Relaxed point defects in In5GaTlF3O9 (P1)

Each is one defect in a periodic cell, named by the atoms that it adds and removes. Nearby atoms may have rearranged, and its site needn't be the most stable one. Unless it was free, the lattice is the bulk crystal's, which may come from another functional.

One F vacancy (F11Ga4In20O36Tl4, charge +1), loosely relaxed in r2SCAN+rVV10:
75
Lattice="7.2182 -6.1122 -0.0242 0.0272 7.2577 -6.0729 3.3639 11.1664 6.0902" pbc="T T T"
F 6.89 2.846 -5.121
In 4.559 3.045 -4.996
O 3.089 4.676 -4.742
In 1.187 4.601 -4.025
In 7.411 4.731 -4.028
In 5.091 0.023 -3.476
O 5.427 4.455 -3.458
In 4.243 6.191 -3.508
O 4.269 1.967 -3.291
O 3.332 8.097 -3.312
O 2.202 5.76 -2.406
O 8.519 5.766 -2.356
O 1.288 3.283 -2.295
O 7.552 3.296 -2.317
O 6.598 9.444 -2.297
Tl 1.388 7.66 -2.168
Tl 7.644 7.666 -2.169
Tl 2.338 1.507 -2.133
In 6.44 -3.115 -1.788
O 6.221 0.822 -1.767
In 5.499 2.977 -1.735
O 5.224 6.987 -1.702
In 4.542 9.109 -1.731
O 4.287 13.101 -1.688
O 3.612 2.913 -0.776
O 2.652 9.02 -0.768
O 8.932 9.092 -0.768
In 3.059 -1.603 -0.569
In 2.076 4.56 -0.593
In 8.343 4.566 -0.601
In 7.378 10.703 -0.578
O 7.08 -1.706 -0.245
O 6.143 4.455 -0.246
O 5.169 10.563 -0.215
Ga 6.232 -0.008 -0.057
Ga 5.268 6.125 -0.032
Ga 4.308 12.236 -0.022
O 4.222 16.769 -0.039
F 8.158 0.732 0.091
F 7.184 6.914 0.126
F 1.849 0.729 0.203
F 6.281 12.973 0.151
O 4.413 -0.256 0.438
O 3.45 5.864 0.451
O 2.488 12.004 0.48
O 8.823 11.982 0.538
F 5.856 1.887 0.712
F 4.87 8.002 0.819
F 3.944 14.134 0.754
In 8.834 8.103 1.049
In 3.545 1.957 1.069
In 2.578 8.077 1.091
O 2.066 3.588 1.327
O 8.327 3.601 1.32
O 7.348 9.734 1.35
F 6.589 -0.372 1.917
F 5.648 5.747 1.94
F 4.681 11.892 1.956
In 6.422 3.594 2.058
In 5.433 9.726 2.082
O 4.432 3.327 2.616
In 3.234 5.062 2.577
In 9.471 5.1 2.552
O 9.769 9.541 2.578
O 3.454 9.479 2.683
O 2.356 6.978 2.79
O 8.596 7.038 2.767
O 7.557 4.653 3.748
O 6.552 10.768 3.763
Tl 6.646 6.54 3.937
O 5.585 8.329 3.858
In 3.549 7.972 4.377
O 3.283 12.032 4.366
O 7.967 7.914 5.326
Ga 10.523 5.045 5.951

One F vacancy (F11Ga4In20O36Tl4, charge -1), relaxed in r2SCAN+rVV10:
75
Lattice="7.2182 -6.1122 -0.0242 0.0272 7.2577 -6.0729 3.3639 11.1664 6.0902" pbc="T T T"
F 6.843 2.963 -5.283
In 4.538 3.083 -4.99
O 3.058 4.659 -4.784
In 7.412 4.734 -3.978
In 1.209 4.649 -3.933
O 5.412 4.458 -3.461
In 5.091 0.017 -3.449
In 4.193 6.181 -3.438
O 4.267 1.973 -3.311
O 3.348 8.13 -3.299
Tl 1.002 7.469 -3.13
O 1.263 3.251 -2.265
O 7.562 3.3 -2.304
O 2.419 5.649 -2.325
O 8.546 5.783 -2.328
O 6.584 9.445 -2.272
Tl 2.367 1.525 -2.129
Tl 7.635 7.665 -2.134
In 6.446 -3.151 -1.756
O 6.037 0.817 -1.678
In 5.527 2.979 -1.719
O 5.27 6.988 -1.675
In 4.513 9.1 -1.725
O 4.277 13.137 -1.669
O 3.638 2.909 -0.752
O 8.94 9.09 -0.755
O 2.743 9.13 -0.684
In 3.054 -1.59 -0.572
In 8.387 4.459 -0.639
In 2.077 4.617 -0.572
In 7.388 10.697 -0.566
O 7.071 -1.715 -0.234
O 6.157 4.459 -0.212
O 5.209 10.603 -0.199
O 4.218 16.753 -0.134
Ga 6.235 -0.022 -0.025
Ga 5.297 6.132 -0.006
Ga 4.304 12.254 -0.007
F 8.143 0.669 0.094
F 1.867 0.753 0.152
F 7.196 6.945 0.161
F 6.269 13.014 0.157
O 4.414 -0.295 0.495
O 3.494 5.875 0.527
O 2.484 12.012 0.478
O 8.816 11.986 0.544
F 5.871 1.875 0.802
F 4.909 8.005 0.826
F 3.954 14.145 0.813
In 2.548 8.013 1.011
In 3.579 1.97 1.088
In 8.869 8.097 1.07
O 2.065 3.608 1.336
O 8.323 3.582 1.342
O 7.363 9.729 1.362
F 6.614 -0.384 1.952
F 5.696 5.761 1.97
F 4.674 11.902 1.965
In 6.429 3.605 2.082
In 5.431 9.737 2.061
In 9.473 5.08 2.538
O 4.439 3.371 2.642
In 3.222 5.082 2.607
O 9.755 9.512 2.613
O 3.462 9.476 2.661
O 2.333 7.006 2.785
O 8.602 7.013 2.773
O 7.562 4.65 3.769
O 5.602 8.326 3.822
O 6.532 10.769 3.755
Tl 6.662 6.544 3.952
In 3.549 8.012 4.345
O 3.265 11.992 4.363
O 7.952 7.921 5.312
Ga 10.521 5.027 5.964

One F vacancy (F11Ga4In20O36Tl4, atomic moments summing to 0.8 μB), relaxed in r2SCAN+rVV10:
75
Lattice="7.2182 -6.1122 -0.0242 0.0272 7.2577 -6.0729 3.3639 11.1664 6.0902" pbc="T T T"
F 6.889 2.854 -5.13
In 4.557 3.047 -4.999
O 3.086 4.667 -4.76
In 1.188 4.629 -4.012
In 7.412 4.73 -4.024
In 5.095 0.028 -3.474
O 5.423 4.459 -3.465
In 4.239 6.188 -3.504
O 4.263 1.97 -3.296
O 3.362 8.103 -3.316
O 2.27 5.724 -2.389
O 8.529 5.771 -2.354
O 1.279 3.282 -2.298
O 7.536 3.32 -2.315
O 6.594 9.447 -2.297
Tl 1.369 7.64 -2.232
Tl 7.642 7.667 -2.16
Tl 2.338 1.507 -2.126
In 6.442 -3.116 -1.788
O 6.187 0.827 -1.751
In 5.496 2.982 -1.74
O 5.236 6.988 -1.693
In 4.537 9.107 -1.732
O 4.279 13.106 -1.684
O 3.619 2.917 -0.769
O 2.645 9.01 -0.78
O 8.931 9.093 -0.767
In 3.058 -1.603 -0.573
In 2.084 4.555 -0.592
In 8.344 4.552 -0.61
In 7.376 10.703 -0.579
O 7.084 -1.706 -0.238
O 6.14 4.457 -0.233
O 5.164 10.565 -0.216
Ga 6.231 -0.01 -0.054
O 4.218 16.764 -0.058
Ga 5.267 6.126 -0.028
Ga 4.304 12.239 -0.02
F 8.152 0.735 0.087
F 7.188 6.91 0.139
F 1.851 0.724 0.213
F 6.276 12.967 0.15
O 4.414 -0.261 0.442
O 3.452 5.868 0.467
O 2.486 12.002 0.477
O 8.815 11.985 0.535
F 5.862 1.887 0.731
F 4.876 8.005 0.818
F 3.948 14.137 0.763
In 3.553 1.957 1.069
In 2.574 8.069 1.075
In 8.841 8.106 1.053
O 2.069 3.588 1.329
O 8.328 3.599 1.319
O 7.347 9.731 1.342
F 6.593 -0.37 1.922
F 5.648 5.754 1.947
F 4.677 11.891 1.954
In 6.423 3.598 2.059
In 5.436 9.727 2.082
O 4.434 3.338 2.623
In 3.231 5.066 2.582
In 9.472 5.096 2.553
O 9.76 9.537 2.582
O 3.453 9.478 2.671
O 2.352 6.986 2.789
O 8.598 7.031 2.763
O 7.559 4.648 3.746
O 5.582 8.328 3.848
O 6.556 10.759 3.756
Tl 6.65 6.542 3.939
In 3.548 7.979 4.374
O 3.271 12.024 4.373
O 7.968 7.915 5.319
Ga 10.523 5.042 5.963
